Relaxed structures: P-1 HfZrO4(001) [baddeleyite (001)] on P21/c TaON(100)

1 cell of HfZrO4(001) on 1 of TaON(100), with [100] along [010]; the film is strained by −0.4% and −1.7% in the plane and +0.7% along its normal. The learned potential PET-MAD placed the film on the substrate, for up to three pairs of terminations. DFT then relaxed up to 6 Å on each side of the interface, with the rest of the substrate held and the rest of the film rigid, and the same atoms of each slab alone.

The interface (8 Hf, 16 N, 48 O, 16 Ta and 8 Zr atoms), relaxed in r2SCAN+rVV10:
96
Lattice="5.0313 0 0 0 5.1739 0 0 0 53.76" pbc="T T F"
O 1.169 0.209 6.763
O 1.349 2.797 6.762
Ta 2.158 1.401 7.905
Ta 0.357 3.987 7.908
N 3.767 0.172 8.496
N 3.779 2.757 8.498
N 1.295 0.059 9.25
N 1.22 2.645 9.251
Ta 4.754 1.399 9.865
Ta 2.793 3.986 9.863
O 3.395 2.288 10.991
O 4.152 4.875 10.989
O 0.858 1.373 11.643
O 1.659 3.96 11.642
Ta 2.291 2.242 12.747
Ta 0.225 4.829 12.747
N 3.742 0.995 13.478
N 3.805 3.582 13.478
N 1.29 0.886 14.037
N 1.226 3.473 14.037
Ta 4.807 2.226 14.769
Ta 2.74 4.813 14.769
O 4.168 0.496 15.893
O 3.379 3.083 15.893
O 0.864 2.208 16.511
O 1.652 4.795 16.511
Ta 0.225 0.478 17.635
Ta 2.291 3.065 17.635
N 3.742 1.818 18.366
N 3.805 4.405 18.366
N 1.29 1.709 18.925
N 1.226 4.296 18.925
Ta 2.74 0.463 19.657
Ta 4.807 3.049 19.657
O 4.176 1.307 20.775
O 3.375 3.9 20.775
O 1.66 0.447 21.411
O 0.866 3.034 21.396
Ta 0.221 1.302 22.521
Ta 2.293 3.885 22.524
N 3.734 2.62 23.206
N 3.831 0.023 23.255
N 1.295 2.546 23.804
N 1.226 5.132 23.843
Ta 2.737 1.276 24.497
Ta 4.808 3.873 24.561
O 4.266 2.087 25.538
O 3.198 4.509 25.613
O 1.983 1.685 26.337
O 0.415 4.156 26.569
Zr 3.338 3.031 27.184
Hf 1.075 0.483 27.68
O 4.564 1.703 28.106
O 2.702 4.591 28.546
O 2.199 2.041 28.911
O 0.318 4.896 29.517
Hf 3.692 0.91 29.884
Zr 1.526 3.467 30.294
O 4.9 2.331 30.661
O 3.084 4.585 31.27
O 2.574 1.897 31.532
O 0.814 4.1 32.255
Zr 4.122 3.031 32.529
Hf 1.959 0.45 32.952
O 0.245 1.513 33.233
O 3.504 4.51 33.944
O 2.988 1.989 34.163
O 1.212 4.987 34.869
Hf 4.532 0.878 35.154
Zr 2.369 3.472 35.578
O 0.646 2.403 35.852
O 3.934 4.593 36.574
O 3.402 1.903 36.796
O 1.662 4.089 37.517
Zr 4.97 3.02 37.791
Hf 2.807 0.438 38.215
O 1.093 1.502 38.495
O 4.351 4.499 39.206
O 3.836 1.978 39.425
O 2.06 4.976 40.131
Hf 0.349 0.867 40.416
Zr 3.217 3.461 40.84
O 1.493 2.392 41.114
O 4.751 4.604 41.817
O 4.253 1.913 42.122
O 2.446 4.152 42.718
Zr 0.793 3.018 43.089
Hf 3.623 0.427 43.474
O 1.948 1.555 43.858
O 0.054 4.457 44.405
O 4.668 1.918 44.894
O 2.71 4.774 45.298
Hf 1.193 0.799 45.797
Zr 3.897 3.447 46.086
O 2.334 2.209 46.653
O 0.083 4.753 46.991

The strained slab of P-1 HfZrO4(001) [baddeleyite (001)] alone (8 Hf, 32 O and 8 Zr atoms), relaxed in r2SCAN+rVV10:
48
Lattice="5.0313 0 0 0 5.1739 0 0 0 34.56" pbc="T T F"
O 2.238 1.72 6.978
O 0.009 4.26 7.336
Zr 3.453 3.026 7.876
Hf 1.133 0.507 8.173
O 4.648 1.706 8.664
O 2.695 4.568 9.075
O 2.277 2.031 9.559
O 0.387 4.94 10.123
Hf 3.735 0.88 10.491
Zr 1.533 3.462 10.879
O 4.908 2.335 11.24
O 3.108 4.566 11.845
O 2.604 1.876 12.147
O 0.832 4.087 12.852
Zr 4.14 3.018 13.126
Hf 1.977 0.436 13.55
O 0.263 1.5 13.83
O 3.521 4.497 14.541
O 3.006 1.976 14.76
O 1.23 4.974 15.466
Hf 4.55 0.865 15.751
Zr 2.387 3.459 16.175
O 0.663 2.39 16.449
O 3.952 4.579 17.171
O 3.42 1.89 17.393
O 1.68 4.075 18.114
Zr 4.988 3.007 18.388
Hf 2.825 0.425 18.812
O 1.111 1.489 19.092
O 4.369 4.485 19.803
O 3.854 1.965 20.022
O 2.078 4.963 20.728
Hf 0.367 0.854 21.013
Zr 3.235 3.448 21.437
O 1.511 2.379 21.711
O 4.769 4.59 22.414
O 4.271 1.9 22.719
O 2.464 4.139 23.315
Zr 0.811 3.005 23.686
Hf 3.641 0.414 24.071
O 1.966 1.542 24.455
O 0.072 4.444 25.002
O 4.686 1.905 25.491
O 2.728 4.761 25.895
Hf 1.211 0.786 26.395
Zr 3.915 3.433 26.683
O 2.352 2.196 27.25
O 0.101 4.74 27.588

The interface (8 Hf, 16 N, 48 O, 16 Ta and 8 Zr atoms), relaxed in r2SCAN+rVV10:
96
Lattice="5.0313 0 0 0 5.1739 0 0 0 53.76" pbc="T T F"
O 1.169 0.209 6.765
O 1.349 2.797 6.764
Ta 2.158 1.401 7.907
Ta 0.357 3.987 7.91
N 3.767 0.172 8.498
N 3.779 2.757 8.5
N 1.295 0.059 9.252
N 1.22 2.645 9.253
Ta 4.754 1.399 9.867
Ta 2.793 3.986 9.865
O 3.395 2.288 10.992
O 4.152 4.875 10.991
O 0.858 1.373 11.645
O 1.659 3.96 11.644
Ta 2.291 2.242 12.749
Ta 0.225 4.829 12.749
N 3.742 0.995 13.48
N 3.805 3.582 13.48
N 1.29 0.886 14.039
N 1.226 3.473 14.039
Ta 4.807 2.226 14.771
Ta 2.74 4.813 14.771
O 4.168 0.496 15.895
O 3.379 3.083 15.895
O 0.864 2.208 16.513
O 1.652 4.795 16.513
Ta 0.225 0.478 17.637
Ta 2.291 3.065 17.637
N 3.742 1.818 18.368
N 3.805 4.405 18.368
N 1.29 1.709 18.927
N 1.226 4.296 18.927
Ta 2.74 0.463 19.659
Ta 4.807 3.049 19.659
O 4.173 1.307 20.779
O 3.373 3.902 20.775
O 1.656 0.448 21.416
O 0.863 3.035 21.396
Ta 0.22 1.3 22.526
Ta 2.291 3.89 22.524
N 3.736 2.625 23.199
N 3.826 0.021 23.26
N 1.303 2.549 23.793
N 1.226 5.133 23.861
Ta 2.738 1.285 24.489
Ta 4.797 3.86 24.56
O 4.335 2.026 25.487
O 3.21 4.448 25.651
O 2.087 1.695 26.35
O 0.42 4.044 26.589
Hf 3.561 2.904 27.212
Zr 1.302 0.321 27.626
O 4.786 1.558 28.07
O 2.919 4.431 28.545
O 2.434 1.925 28.908
O 0.568 4.761 29.504
Zr 3.938 0.782 29.878
Hf 1.764 3.335 30.289
O 0.105 2.221 30.649
O 3.309 4.439 31.264
O 2.806 1.797 31.524
O 1.02 3.984 32.227
Hf 4.34 2.918 32.513
Zr 2.177 0.325 32.937
O 0.453 1.393 33.211
O 3.742 4.378 33.932
O 3.21 1.894 34.154
O 1.47 4.882 34.876
Zr 4.778 0.777 35.149
Hf 2.614 3.358 35.573
O 0.901 2.295 35.853
O 4.159 4.472 36.565
O 3.644 1.819 36.784
O 1.868 3.995 37.489
Hf 0.157 2.93 37.774
Zr 3.025 0.336 38.199
O 1.301 1.405 38.472
O 4.59 4.389 39.194
O 4.058 1.905 39.416
O 2.318 4.893 40.138
Zr 0.594 0.788 40.411
Hf 3.462 3.37 40.835
O 1.749 2.306 41.115
O 4.979 4.501 41.803
O 4.494 1.859 42.114
O 2.657 4.072 42.693
Hf 1.014 2.947 43.074
Zr 3.827 0.351 43.459
O 2.17 1.504 43.862
O 0.26 4.36 44.387
O 4.908 1.855 44.897
O 2.913 4.678 45.285
Zr 1.431 0.735 45.84
Hf 4.128 3.373 46.048
O 2.616 2.13 46.669
O 0.31 4.64 46.986

The strained slab of P-1 HfZrO4(001) [baddeleyite (001)] alone (8 Hf, 32 O and 8 Zr atoms), relaxed in r2SCAN+rVV10:
48
Lattice="5.0313 0 0 0 5.1739 0 0 0 34.56" pbc="T T F"
O 2.467 1.637 6.968
O 0.178 4.139 7.312
Hf 3.67 2.902 7.909
Zr 1.348 0.378 8.12
O 4.887 1.6 8.663
O 2.913 4.441 9.062
O 2.516 1.938 9.56
O 0.617 4.795 10.108
Zr 3.975 0.757 10.492
Hf 1.758 3.338 10.886
O 0.114 2.219 11.252
O 3.321 4.424 11.844
O 2.827 1.782 12.148
O 1.027 3.978 12.834
Hf 4.347 2.913 13.119
Zr 2.184 0.319 13.544
O 0.461 1.388 13.817
O 3.749 4.372 14.539
O 3.217 1.888 14.761
O 1.477 4.876 15.483
Zr 4.785 0.771 15.756
Hf 2.622 3.353 16.18
O 0.908 2.289 16.46
O 4.166 4.466 17.172
O 3.651 1.813 17.391
O 1.875 3.989 18.096
Hf 0.164 2.924 18.381
Zr 3.032 0.33 18.806
O 1.308 1.399 19.079
O 4.597 4.384 19.801
O 4.065 1.899 20.023
O 2.325 4.887 20.745
Zr 0.601 0.782 21.018
Hf 3.47 3.364 21.442
O 1.756 2.3 21.722
O 4.987 4.495 22.41
O 4.501 1.853 22.721
O 2.665 4.066 23.3
Hf 1.021 2.941 23.681
Zr 3.834 0.346 24.066
O 2.178 1.499 24.469
O 0.267 4.354 24.994
O 4.916 1.849 25.504
O 2.92 4.673 25.892
Zr 1.438 0.729 26.447
Hf 4.135 3.368 26.655
O 2.623 2.124 27.276
O 0.318 4.635 27.593
